Relaxed surfaces of KTaW8S12Se6 (P63/mmc)

Miller indices refer to the conventional cell with roughly a = 9.7 Å, c = 16.3 Å. A slab's termination, or an adsorbate's site, needn't be the most stable one. Unless it was free, the lattice is the bulk crystal's, which may come from another functional.

A (11-22) slab (6 K, 72 S, 36 Se, 6 Ta and 48 W atoms), relaxed in r2SCAN+rVV10 with the first 62 atoms held:
168
Lattice="16.7902 0 0 0 18.5371 0 0 0 27.9447" pbc="T T F"
W 5.59 0.003 11.868
W 14.015 9.245 11.911
W 2.805 9.272 11.868
W 8.366 9.251 11.902
W 0.029 18.52 11.902
W 11.17 18.514 11.911
Se 3.743 6.984 12.371
S 9.343 7.106 12.439
Se 4.652 16.252 12.371
S 15.842 16.374 12.439
S 14.92 7.086 12.467
S 10.265 16.354 12.467
K 8.395 4.199 12.582
K 0 13.468 12.582
S 1.87 1.313 12.697
S 7.447 1.293 12.726
S 0.948 10.562 12.726
S 6.525 10.582 12.697
Se 13.047 1.415 12.794
Se 12.138 10.683 12.794
W 5.62 8.422 13.253
W 11.2 8.395 13.297
W 16.761 8.416 13.263
W 2.775 17.691 13.253
W 8.425 17.685 13.263
W 13.985 17.664 13.297
Se 0.909 6.128 13.766
S 6.499 6.247 13.838
S 12.136 6.245 13.837
Se 7.486 15.397 13.766
S 1.896 15.515 13.838
S 13.049 15.514 13.837
S 10.265 0.459 14.089
S 15.842 0.476 14.058
Se 4.652 0.592 14.135
S 9.343 9.744 14.058
S 14.92 9.728 14.089
Se 3.743 9.86 14.135
W 2.798 7.566 14.648
Ta 8.395 7.566 14.648
W 13.992 7.566 14.648
Ta 0 16.835 14.648
W 5.597 16.835 14.648
W 11.193 16.835 14.648
Se 3.743 5.272 15.161
S 9.343 5.388 15.238
S 14.92 5.405 15.207
Se 4.652 14.541 15.161
S 10.265 14.673 15.207
S 15.842 14.657 15.238
S 6.499 8.886 15.457
S 12.136 8.887 15.459
Se 0.909 9.005 15.53
S 1.896 18.154 15.457
S 13.049 18.156 15.459
Se 7.486 18.273 15.53
W 5.62 6.711 16.043
W 11.2 6.737 15.999
W 16.761 6.716 16.033
W 2.775 15.979 16.043
W 8.425 15.985 16.033
W 13.985 16.006 15.999
Se 5.078 2.636 6.928
Se 3.317 11.905 6.928
S 10.222 2.671 7.678
S 16.078 2.914 7.66
S 14.963 11.94 7.678
S 9.108 12.183 7.66
Se 13.104 0.366 8.159
W 3.124 2.32 8.234
Se 12.081 9.635 8.159
W 5.271 11.588 8.234
S 1.965 0.334 8.28
S 7.288 0.304 8.282
S 1.107 9.573 8.282
S 6.43 9.602 8.28
K 16.725 6.517 8.47
K 8.46 15.785 8.47
W 5.411 1.582 9.237
W 11.398 1.732 9.169
W 0.274 1.778 9.182
W 2.984 10.85 9.237
W 8.121 11.046 9.182
W 13.787 11.001 9.169
Se 9.264 8.798 9.548
Se 15.921 18.067 9.548
S 3.758 8.696 9.724
S 14.928 8.874 9.655
S 4.637 17.965 9.724
S 10.257 18.143 9.655
S 7.223 3.014 9.896
S 1.172 12.283 9.896
Se 13.073 3.251 9.995
Se 12.112 12.52 9.995
S 2.03 3.154 10.082
S 6.365 12.423 10.082
Ta 8.264 0.862 10.436
Ta 0.132 10.131 10.436
W 14.027 0.879 10.524
W 11.158 10.148 10.524
W 2.81 0.772 10.585
W 5.585 10.04 10.585
Se 12.118 7.851 11.004
Se 13.068 17.12 11.004
S 0.937 7.931 11.099
S 6.553 7.899 11.099
S 1.842 17.167 11.099
S 7.458 17.2 11.099
S 10.232 2.148 11.258
S 14.954 11.416 11.258
S 4.627 2.157 11.382
Se 15.919 2.332 11.369
S 3.768 11.426 11.382
Se 9.266 11.601 11.369
S 6.567 4.54 16.451
S 1.828 13.809 16.451
Se 12.1 4.404 16.637
S 0.981 4.566 16.641
Se 13.085 13.672 16.637
S 7.414 13.835 16.641
K 0.044 1.645 16.827
S 14.904 8.025 16.837
K 8.351 10.914 16.827
S 10.281 17.294 16.837
S 9.358 8.019 16.857
Se 3.734 8.149 16.912
S 15.827 17.288 16.857
Se 4.661 17.417 16.912
W 2.88 5.853 17.443
W 8.333 5.882 17.371
W 14.044 5.86 17.42
W 5.515 15.121 17.443
W 11.141 15.129 17.42
W 0.062 15.15 17.371
S 3.893 3.607 17.841
S 4.502 12.875 17.841
Se 9.1 3.416 17.955
S 14.987 3.702 17.993
Se 16.086 12.685 17.955
S 10.198 12.97 17.993
S 0.994 7.194 18.229
S 6.571 7.304 18.167
S 7.401 16.463 18.229
S 1.824 16.572 18.167
Se 12.091 7.184 18.373
Se 13.094 16.453 18.373
W 5.748 5.145 18.558
W 2.648 14.414 18.558
W 10.889 4.968 18.816
Ta 16.743 5.099 18.786
W 14.296 14.237 18.816
Ta 8.443 14.367 18.786
S 14.995 6.4 19.607
S 3.905 6.481 19.617
S 4.49 15.75 19.617
S 10.19 15.669 19.607
W 7.748 4.375 19.767
Se 9.103 6.421 19.841
W 0.647 13.644 19.767
Se 16.083 15.689 19.841
W 3.344 4.305 19.928
W 5.051 13.574 19.928
Se 12.043 3.949 20.449
Se 13.142 13.217 20.449
S 1.174 3.911 20.519
S 7.221 13.179 20.519
S 5.562 3.822 20.702
S 2.833 13.091 20.702

A (10-11) slab (8 K, 96 S, 48 Se, 8 Ta and 64 W atoms), relaxed in r2SCAN+rVV10 with the first 78 atoms held:
224
Lattice="19.3876 0 0 4.8469 17.8923 0 0 0 30.3872" pbc="T T F"
S 9.694 0.364 12.21
S 19.388 0.364 12.21
S 8.052 12.277 13.229
S 11.336 12.277 13.229
S 17.745 12.277 13.229
S 21.03 12.277 13.229
Ta 9.694 10.465 13.34
Ta 19.388 10.465 13.34
Se 4.847 12.381 13.33
Se 14.541 12.381 13.33
W 3.222 10.451 13.366
W 6.472 10.451 13.366
W 12.915 10.451 13.366
W 16.166 10.451 13.366
S 9.694 3.102 13.664
S 19.388 3.102 13.664
Se 3.21 3.222 13.731
Se 6.483 3.222 13.731
Se 12.904 3.222 13.731
Se 16.177 3.222 13.731
S 3.24 8.219 14.265
S 6.454 8.219 14.265
S 9.694 8.208 14.288
S 12.933 8.219 14.265
S 16.148 8.219 14.265
S 19.388 8.208 14.288
W 3.211 0.851 14.596
W 6.483 0.851 14.596
W 9.694 0.862 14.576
W 12.904 0.851 14.596
W 16.177 0.851 14.596
W 19.388 0.862 14.576
S 9.694 16.964 14.646
S 19.388 16.964 14.646
S 6.454 16.95 14.668
S 12.933 16.95 14.668
S 16.148 16.95 14.668
S 22.627 16.95 14.668
K 9.694 13.953 15.194
K 19.388 13.953 15.194
S 9.694 10.942 15.741
S 19.388 10.942 15.741
S 3.24 10.956 15.719
S 6.454 10.956 15.719
S 12.933 10.956 15.719
S 16.148 10.956 15.719
W 4.847 9.152 15.811
W 8.058 9.163 15.791
W 11.33 9.163 15.791
W 14.541 9.152 15.811
W 17.751 9.163 15.791
W 21.024 9.163 15.791
S 1.607 1.796 16.123
S 4.847 1.806 16.099
S 8.087 1.796 16.123
S 11.301 1.796 16.123
S 14.541 1.806 16.099
S 17.78 1.796 16.123
Se 8.057 6.792 16.656
Se 11.33 6.792 16.656
Se 17.751 6.792 16.656
Se 21.024 6.792 16.656
S 4.847 6.912 16.723
S 14.541 6.912 16.723
Ta 9.694 17.442 17.047
Ta 19.388 17.442 17.047
W 6.472 17.455 17.021
W 12.915 17.455 17.021
W 16.166 17.455 17.021
W 22.609 17.455 17.021
Se 4.847 15.525 17.058
Se 14.541 15.525 17.058
S 8.052 15.63 17.158
S 11.336 15.63 17.158
S 17.745 15.63 17.158
S 21.03 15.63 17.158
S 4.847 9.65 18.178
S 14.541 9.65 18.178
S 14.54 13.001 6.785
S 8.173 13.745 6.841
S 20.911 13.76 6.845
S 4.849 14.003 7.532
S 11.333 14.355 7.829
S 17.748 14.354 7.827
S 16.263 4.447 7.925
S 3.279 4.457 7.872
S 6.596 4.454 7.937
S 12.955 4.464 7.881
S 9.713 4.959 7.949
S 19.408 4.967 7.952
W 13.069 13.057 8.549
W 16.012 13.057 8.549
W 9.476 13.039 8.623
W 19.609 13.041 8.623
W 6.793 13.086 8.568
W 22.287 13.09 8.57
Se 12.884 10.738 9.171
Se 16.198 10.738 9.17
Se 3.214 10.779 9.156
Se 6.479 10.776 9.157
S 9.695 10.846 9.288
S 19.388 10.848 9.287
K 4.915 16.779 9.275
Se 4.861 1.485 9.566
Se 14.539 1.487 9.566
S 1.625 1.776 9.647
S 8.07 1.705 9.684
S 17.76 1.702 9.671
S 11.317 1.778 9.66
W 3.399 3.468 9.734
W 13.083 3.473 9.742
Ta 9.632 3.562 9.662
Ta 19.324 3.573 9.66
W 16.048 3.447 9.773
W 6.358 3.451 9.781
K 9.714 7.21 10.216
K 19.404 7.22 10.231
S 9.68 13.646 10.833
S 19.402 13.647 10.834
W 4.847 11.83 10.857
W 8.095 11.783 10.889
W 11.299 11.809 10.866
W 14.541 11.779 10.866
W 17.783 11.809 10.865
W 20.987 11.784 10.889
Se 6.508 13.819 10.86
Se 12.951 13.791 10.863
Se 16.131 13.79 10.862
Se 22.576 13.821 10.861
S 1.641 4.468 11.149
S 8.056 4.489 11.224
S 11.332 4.475 11.158
S 17.745 4.484 11.22
Se 4.851 4.694 11.312
Se 14.55 4.693 11.311
Se 4.847 9.437 11.721
Se 14.541 9.401 11.744
S 8.056 9.525 11.778
S 11.33 9.548 11.768
S 17.752 9.548 11.767
S 21.027 9.527 11.778
Se 3.203 0.247 12.141
Se 6.491 0.238 12.148
Se 12.888 0.248 12.14
Se 16.177 0.237 12.149
W 1.589 2.183 12.104
W 4.849 2.166 12.125
W 8.104 2.173 12.118
W 11.279 2.184 12.106
W 14.543 2.166 12.125
W 17.794 2.172 12.116
Se 8.058 9.778 18.238
Se 11.346 9.766 18.247
Se 17.743 9.776 18.239
Se 21.032 9.768 18.246
W 3.258 7.831 18.284
W 6.44 7.843 18.272
W 9.691 7.849 18.262
W 12.955 7.83 18.281
W 16.13 7.842 18.269
W 19.385 7.849 18.262
S 3.208 0.488 18.609
S 6.483 0.466 18.62
S 12.905 0.466 18.619
S 16.178 0.489 18.609
Se 9.694 0.614 18.643
Se 19.388 0.577 18.666
Se 9.685 5.321 19.076
Se 19.383 5.32 19.075
S 3.206 5.546 19.238
S 6.489 5.53 19.168
S 12.902 5.539 19.229
S 16.179 5.526 19.164
Se 6.506 14.086 19.526
Se 12.95 14.116 19.525
Se 16.131 14.116 19.525
Se 22.574 14.088 19.527
W 4.846 16.077 19.53
W 8.094 16.122 19.498
W 11.298 16.098 19.522
W 14.541 16.127 19.521
W 17.782 16.098 19.522
W 20.986 16.124 19.498
S 9.68 14.26 19.554
S 19.401 14.261 19.554
K 4.83 2.795 20.156
K 14.52 2.804 20.171
W 11.152 6.541 20.646
W 8.186 6.568 20.614
W 17.876 6.563 20.607
Ta 4.911 6.442 20.727
Ta 14.602 6.453 20.725
W 20.835 6.546 20.653
S 3.222 8.239 20.74
S 12.918 8.236 20.727
S 6.474 8.312 20.716
S 16.164 8.309 20.703
Se 9.696 8.527 20.821
Se 19.373 8.529 20.822
K 4.779 11.128 21.112
S 9.694 17.058 21.1
S 19.386 17.06 21.099
Se 6.479 17.128 21.232
Se 22.602 17.13 21.23
Se 12.883 17.168 21.217
Se 16.197 17.169 21.217
W 6.795 14.817 21.817
W 13.07 14.85 21.839
W 16.012 14.85 21.838
W 22.288 14.821 21.819
W 9.472 14.866 21.764
W 19.605 14.868 21.764
S 4.827 5.048 22.436
S 14.521 5.055 22.438
S 1.567 5.557 22.515
S 7.972 5.567 22.462
S 11.28 5.551 22.506
S 17.638 5.56 22.45
S 11.333 13.553 22.56
S 17.749 13.551 22.558
S 4.845 13.904 22.856
S 8.171 14.146 23.542
S 20.909 14.161 23.546
S 14.542 14.905 23.602

A (0001) slab (2 K, 24 S, 12 Se, 2 Ta and 16 W atoms), relaxed in r2SCAN+rVV10 with the first 19 atoms held:
56
Lattice="9.6938 0 0 -4.8469 8.3951 0 0 0 29.0977" pbc="T T F"
Ta 0 0 11.73
W 3.222 0.029 11.73
W 6.472 0.029 11.73
W 1.636 2.775 11.73
W 4.847 2.798 11.73
W 8.058 2.775 11.73
W 0 5.597 11.73
W 3.262 5.59 11.73
W 6.432 5.59 11.73
S 0 1.896 13.278
S 3.24 1.87 13.28
S 6.454 1.87 13.28
S 4.847 4.654 13.28
S -3.205 7.447 13.278
S 3.205 7.447 13.278
Se -1.637 4.652 13.417
Se 1.637 4.652 13.417
Se 0 7.486 13.417
K 0 0 15.68
K 0 0 7.834
Se -1.636 4.652 10.049
Se 1.636 4.652 10.049
Se 0 7.486 10.049
S 0 1.896 10.179
S 3.239 1.87 10.183
S 6.454 1.87 10.183
S 4.847 4.655 10.183
S -3.205 7.447 10.179
S 3.205 7.447 10.179
Se 4.847 0.907 17.828
Se 3.209 3.744 17.828
Se 6.485 3.744 17.828
S 1.644 0.949 17.968
S 8.05 0.949 17.968
S 0 3.734 17.96
S -1.613 6.528 17.96
S 1.613 6.528 17.96
S 4.847 6.497 17.968
Ta 0 0 19.523
W -1.586 2.798 19.515
W 1.586 2.798 19.515
W 4.847 2.798 19.51
W -3.217 5.623 19.515
W 0 5.597 19.5
W 3.217 5.623 19.515
W -1.631 8.369 19.515
W 1.631 8.369 19.515
S 1.628 0.94 21.077
S 8.066 0.94 21.077
S 0 3.743 21.055
S -1.605 6.524 21.055
S 1.605 6.524 21.055
S 4.847 6.515 21.077
Se 4.847 0.909 21.197
Se 3.211 3.743 21.197
Se 6.483 3.743 21.197

A (10-12) slab (4 K, 48 S, 24 Se, 4 Ta and 32 W atoms), relaxed in r2SCAN+rVV10 with the first 38 atoms held:
112
Lattice="9.6938 0 0 0 23.0557 0 0 0 26.3363" pbc="T T F"
Se 0 17.831 11.591
S 3.205 17.898 11.719
S 6.489 17.898 11.719
S 1.607 22.074 12.044
S 4.847 22.091 12.025
S 8.087 22.074 12.044
Ta 0 8.121 12.197
W 3.222 8.1 12.217
W 6.472 8.1 12.217
Ta 4.847 19.649 12.197
W 1.625 19.671 12.177
W 8.068 19.671 12.177
S 3.24 5.697 12.35
S 6.454 5.697 12.35
S 0 5.68 12.369
S 1.642 9.873 12.674
S 8.052 9.873 12.674
Se 4.847 9.939 12.803
Se 1.637 15.767 13.533
Se 8.057 15.767 13.533
S 4.847 15.863 13.632
S 3.205 20.02 13.974
S 6.489 20.02 13.974
Se 0 20.144 14.048
W 1.636 6.1 14.099
W 4.847 6.083 14.115
W 8.058 6.1 14.099
W 0 17.611 14.115
W 3.262 17.607 14.119
W 6.432 17.607 14.119
Se 1.637 3.577 14.156
Se 8.057 3.577 14.156
S 4.847 3.67 14.258
S 0 7.801 14.624
S 3.24 7.821 14.607
S 6.454 7.821 14.607
K 0 10.828 15.073
K 4.847 22.356 15.073
Se 4.847 2.426 6.965
S 1.568 2.416 7.257
S 8.126 2.416 7.257
S 1.518 13.629 7.439
S 8.176 13.629 7.439
Se 3.183 22.102 7.739
Se 6.511 22.102 7.739
S 4.847 13.074 7.767
S 0 22.041 7.846
Se 3.211 9.813 8.331
Se 6.483 9.813 8.331
W 4.847 0.76 8.474
S 0 9.827 8.47
W 1.439 0.722 8.56
W 8.254 0.722 8.56
W 0 12.119 8.627
W 2.822 12.196 8.554
W 6.872 12.196 8.554
K 0 4.556 9.366
S 1.62 19.979 9.781
S 4.847 20.005 9.757
S 8.074 19.979 9.781
K 4.847 15.38 10.226
Se 3.207 1.257 10.304
Se 6.487 1.257 10.304
Se 4.847 7.677 10.328
W 1.593 10.179 10.303
W 4.847 10.21 10.292
W 8.1 10.179 10.303
W 0 21.698 10.308
W 3.201 21.712 10.301
W 6.493 21.712 10.301
S 0 1.146 10.376
S 1.632 7.747 10.403
S 8.062 7.747 10.403
S 0 11.95 10.899
Se 3.199 12.104 10.938
Se 6.495 12.104 10.938
S 0 13.795 15.46
S 3.279 13.794 15.469
S 6.415 13.794 15.469
S 4.847 18.019 15.881
Se 0 1.411 15.994
W 0 4.066 16.014
W 3.254 4.055 16.023
W 6.44 4.055 16.023
W 1.633 15.527 16.045
W 8.061 15.527 16.045
W 4.847 15.613 15.995
Se 1.628 18.05 16.004
Se 8.066 18.05 16.004
S 3.192 1.596 16.179
S 6.502 1.596 16.179
S 4.847 5.785 16.517
Se 1.643 5.894 16.614
Se 8.051 5.894 16.614
Ta 0 13.461 17.76
W 3.568 13.693 17.758
W 6.126 13.693 17.758
S 3.254 15.959 17.844
S 6.44 15.959 17.844
Ta 4.847 1.977 17.915
W 1.482 2.086 17.859
W 8.212 2.086 17.859
S 0 15.829 17.88
S 1.786 12.074 18.119
S 7.908 12.074 18.119
S 3.216 3.697 18.482
S 6.478 3.697 18.482
Se 0 3.899 18.658
S 4.847 0.166 19.155
S 1.652 0.547 19.294
S 8.041 0.547 19.294
Se 4.847 12.386 19.388

A (10-13) slab (6 K, 72 S, 36 Se, 6 Ta and 48 W atoms), relaxed in r2SCAN+rVV10 with the first 70 atoms held:
168
Lattice="9.6938 0 0 4.8469 29.7313 0 0 0 28.945" pbc="T T F"
W 3.222 10.521 11.907
W 6.472 10.521 11.907
Ta 9.694 10.496 11.923
S 9.694 28.134 12.011
S 6.454 28.157 11.999
S 12.933 28.157 11.999
S 3.24 12.904 12.242
S 6.454 12.904 12.242
S 9.694 12.925 12.227
Se 9.694 21.679 12.242
S 6.489 21.787 12.339
S 12.899 21.787 12.339
Se 3.21 6.429 12.483
Se 6.483 6.429 12.483
S 9.694 6.504 12.598
W 6.432 24.182 12.663
W 9.694 24.177 12.667
W 12.955 24.182 12.663
K 4.847 1.286 13.038
W 1.585 8.12 13.414
W 4.847 8.126 13.41
W 8.109 8.12 13.414
S 4.847 25.799 13.479
Se 8.057 25.874 13.594
Se 11.33 25.874 13.594
S 8.052 10.516 13.738
S 11.336 10.516 13.738
Se 4.847 10.623 13.835
S 8.087 19.398 13.835
S 11.301 19.398 13.835
S 4.847 19.377 13.85
S 1.607 4.146 14.077
S 8.087 4.146 14.077
S 4.847 4.168 14.066
Ta 4.847 21.806 14.154
W 8.068 21.781 14.169
W 11.319 21.781 14.169
W 3.211 5.736 14.91
W 6.483 5.736 14.91
W 9.694 5.755 14.897
S 6.489 23.432 14.961
S 12.899 23.432 14.961
Se 9.694 23.473 15.1
S 9.694 8.151 15.224
Se 3.21 16.969 15.197
Se 6.483 16.969 15.197
Se 3.21 8.222 15.342
Se 6.483 8.222 15.342
K 9.694 12.596 15.269
S 9.694 17.04 15.314
Se 9.694 1.718 15.438
S 3.205 1.759 15.577
S 6.489 1.759 15.577
W 9.694 19.436 15.641
W 3.211 19.455 15.629
W 6.483 19.455 15.629
W 1.625 3.41 16.369
Ta 4.847 3.385 16.384
W 8.068 3.41 16.369
S 4.847 21.023 16.473
S 8.087 21.046 16.461
S 11.301 21.046 16.461
S 1.607 5.793 16.704
S 4.847 5.814 16.688
S 8.087 5.793 16.704
Se 4.847 14.568 16.703
S 8.052 14.675 16.8
S 11.336 14.675 16.8
Se 6.483 29.049 16.944
Se 12.904 29.049 16.944
Se 1.571 2.916 7.002
Se 8.123 2.916 7.002
S 4.847 2.259 7.738
Se 4.847 28.757 7.676
S 8.03 28.855 7.818
S 11.358 28.855 7.818
Se 9.694 17.232 7.923
Se 8.033 13.771 8.022
Se 11.355 13.771 8.022
S 4.847 13.723 8.144
S 3.242 17.198 8.238
S 6.452 17.198 8.238
W 2.81 1.34 8.274
W 6.884 1.34 8.274
W 9.694 1.343 8.287
K 9.694 8.365 8.517
W 9.694 15.312 9.091
W 3.359 15.275 9.162
W 6.335 15.275 9.162
S 6.448 26.482 9.375
S 9.694 26.521 9.364
S 12.94 26.482 9.375
S 3.228 11.292 9.614
S 6.466 11.292 9.614
S 9.694 11.331 9.593
W 6.441 28.861 9.709
Ta 9.694 28.931 9.69
W 12.946 28.861 9.709
S 3.15 0.854 10.503
S 6.544 0.854 10.503
W 4.847 12.874 10.465
W 8.048 12.894 10.462
W 11.34 12.894 10.462
Se 9.694 0.947 10.664
K 4.847 18.934 10.677
Se 8.061 24.087 10.738
Se 11.327 24.087 10.738
S 4.847 24.147 10.859
Se 4.847 8.835 10.976
S 4.847 15.306 11.002
Se 8.06 15.438 10.998
Se 11.328 15.438 10.998
S 1.637 8.872 11.106
S 8.057 8.872 11.106
W 4.847 26.541 11.185
W 8.058 26.575 11.159
W 11.329 26.575 11.159
S 9.694 29.17 16.999
W 4.847 17.063 17.127
W 8.116 17.059 17.134
W 11.271 17.059 17.134
W 3.26 1.018 17.874
W 6.434 1.018 17.874
W 9.694 1.006 17.874
S 9.694 18.681 17.942
K 4.847 23.653 17.9
S 3.234 12.242 18.139
S 6.46 12.242 18.139
Se 3.202 18.752 18.055
Se 6.492 18.752 18.055
S 3.208 3.419 18.207
S 6.486 3.419 18.207
Se 9.694 3.498 18.296
S 9.694 12.088 18.405
S 4.847 26.714 18.442
S 8.123 26.742 18.42
S 11.265 26.742 18.42
Ta 9.694 14.628 18.627
W 3.231 14.688 18.612
W 6.463 14.688 18.612
W 6.476 28.318 19.349
W 12.912 28.318 19.349
W 9.694 28.428 19.281
S 8.099 16.28 19.442
S 11.289 16.28 19.442
Se 4.847 16.38 19.561
S 4.847 1.07 19.676
Se 1.628 1.065 19.813
Se 8.066 1.065 19.813
K 4.847 5.682 19.774
W 4.847 12.488 19.908
W 7.851 12.32 20.013
W 11.536 12.32 20.013
Ta 4.847 25.969 20.643
W 8.43 26.178 20.64
W 10.957 26.178 20.64
S 6.622 24.528 20.725
S 12.765 24.528 20.725
S 4.847 10.631 20.982
S 9.694 13.632 20.96
S 3.237 13.934 20.974
S 6.457 13.934 20.974
Se 1.711 10.346 21.148
Se 7.983 10.346 21.148
S 4.847 28.267 21.214
S 8.116 28.382 21.178
S 11.272 28.382 21.178
Se 9.694 24.514 21.922

A (10-13) slab (6 K, 72 S, 36 Se, 6 Ta and 48 W atoms), relaxed in r2SCAN+rVV10 with the first 70 atoms held:
168
Lattice="9.6938 0 0 4.8469 29.7313 0 0 0 28.945" pbc="T T F"
W 3.222 10.521 11.907
W 6.472 10.521 11.907
Ta 9.694 10.496 11.923
S 9.694 28.134 12.011
S 6.454 28.157 11.999
S 12.933 28.157 11.999
S 3.24 12.904 12.242
S 6.454 12.904 12.242
S 9.694 12.925 12.227
Se 9.694 21.679 12.242
S 6.489 21.787 12.339
S 12.899 21.787 12.339
Se 3.21 6.429 12.483
Se 6.483 6.429 12.483
S 9.694 6.504 12.598
W 6.432 24.182 12.663
W 9.694 24.177 12.667
W 12.955 24.182 12.663
K 4.847 1.286 13.038
W 1.585 8.12 13.414
W 4.847 8.126 13.41
W 8.109 8.12 13.414
S 4.847 25.799 13.479
Se 8.057 25.874 13.594
Se 11.33 25.874 13.594
S 8.052 10.516 13.738
S 11.336 10.516 13.738
Se 4.847 10.623 13.835
S 8.087 19.398 13.835
S 11.301 19.398 13.835
S 4.847 19.377 13.85
S 1.607 4.146 14.077
S 8.087 4.146 14.077
S 4.847 4.168 14.066
Ta 4.847 21.806 14.154
W 8.068 21.781 14.169
W 11.319 21.781 14.169
W 3.211 5.736 14.91
W 6.483 5.736 14.91
W 9.694 5.755 14.897
S 6.489 23.432 14.961
S 12.899 23.432 14.961
Se 9.694 23.473 15.1
S 9.694 8.151 15.224
Se 3.21 16.969 15.197
Se 6.483 16.969 15.197
Se 3.21 8.222 15.342
Se 6.483 8.222 15.342
K 9.694 12.596 15.269
S 9.694 17.04 15.314
Se 9.694 1.718 15.438
S 3.205 1.759 15.577
S 6.489 1.759 15.577
W 9.694 19.436 15.641
W 3.211 19.455 15.629
W 6.483 19.455 15.629
W 1.625 3.41 16.369
Ta 4.847 3.385 16.384
W 8.068 3.41 16.369
S 4.847 21.023 16.473
S 8.087 21.046 16.461
S 11.301 21.046 16.461
S 1.607 5.793 16.704
S 4.847 5.814 16.688
S 8.087 5.793 16.704
Se 4.847 14.568 16.703
S 8.052 14.675 16.8
S 11.336 14.675 16.8
Se 6.483 29.049 16.944
Se 12.904 29.049 16.944
Se 1.573 3.047 7.187
Se 8.121 3.047 7.187
S 4.847 2.29 7.706
Se 4.847 28.761 7.672
S 8.027 28.863 7.809
S 11.361 28.863 7.809
Se 8.028 13.805 8.039
Se 11.36 13.805 8.039
Se 9.694 17.275 7.964
S 4.847 13.712 8.134
W 2.818 1.348 8.289
W 6.876 1.348 8.289
W 9.694 1.352 8.296
S 3.281 17.207 8.256
S 6.413 17.207 8.256
K 9.694 8.361 8.517
W 9.694 15.338 9.101
W 3.409 15.278 9.177
W 6.285 15.278 9.177
S 6.449 26.484 9.374
S 9.694 26.516 9.363
S 12.938 26.484 9.374
S 3.225 11.297 9.616
S 6.469 11.297 9.616
S 9.694 11.338 9.592
W 6.444 28.862 9.707
Ta 9.694 28.923 9.677
W 12.943 28.862 9.707
S 3.159 0.853 10.505
S 6.535 0.853 10.505
W 4.847 12.876 10.468
W 8.048 12.898 10.465
W 11.34 12.898 10.465
Se 9.694 0.937 10.666
K 4.847 19.001 10.667
Se 8.061 24.087 10.738
Se 11.327 24.087 10.738
S 4.847 24.148 10.858
Se 4.847 8.836 10.975
S 4.847 15.309 11.043
Se 8.051 15.443 10.992
Se 11.336 15.443 10.992
S 1.637 8.872 11.106
S 8.057 8.872 11.106
W 4.847 26.543 11.184
W 8.059 26.573 11.159
W 11.328 26.573 11.159
S 9.694 29.17 17
W 4.847 17.062 17.127
W 8.116 17.059 17.134
W 11.271 17.059 17.134
W 3.26 1.018 17.874
W 6.434 1.018 17.874
W 9.694 1.006 17.874
S 9.694 18.681 17.942
K 4.847 23.656 17.887
S 3.232 12.241 18.139
S 6.461 12.241 18.139
Se 3.202 18.752 18.055
Se 6.491 18.752 18.055
S 3.208 3.419 18.207
S 6.486 3.419 18.207
Se 9.694 3.498 18.296
S 9.694 12.087 18.403
S 4.847 26.713 18.442
S 8.123 26.742 18.42
S 11.265 26.742 18.42
Ta 9.694 14.627 18.627
W 3.23 14.687 18.612
W 6.463 14.687 18.612
W 6.475 28.318 19.349
W 12.912 28.318 19.349
W 9.694 28.428 19.282
S 8.099 16.279 19.442
S 11.289 16.279 19.442
Se 4.847 16.379 19.56
S 4.847 1.07 19.677
Se 1.628 1.066 19.813
Se 8.066 1.066 19.813
K 4.847 5.694 19.769
W 4.847 12.489 19.906
W 7.853 12.319 20.012
W 11.535 12.319 20.012
Ta 4.847 25.968 20.643
W 8.428 26.18 20.641
W 10.96 26.18 20.641
S 6.624 24.529 20.726
S 12.763 24.529 20.726
S 4.847 10.631 20.979
S 9.694 13.632 20.96
S 3.236 13.932 20.974
S 6.458 13.932 20.974
Se 1.716 10.344 21.146
Se 7.978 10.344 21.146
S 4.847 28.266 21.214
S 8.115 28.384 21.179
S 11.273 28.384 21.179
Se 9.694 24.528 21.936
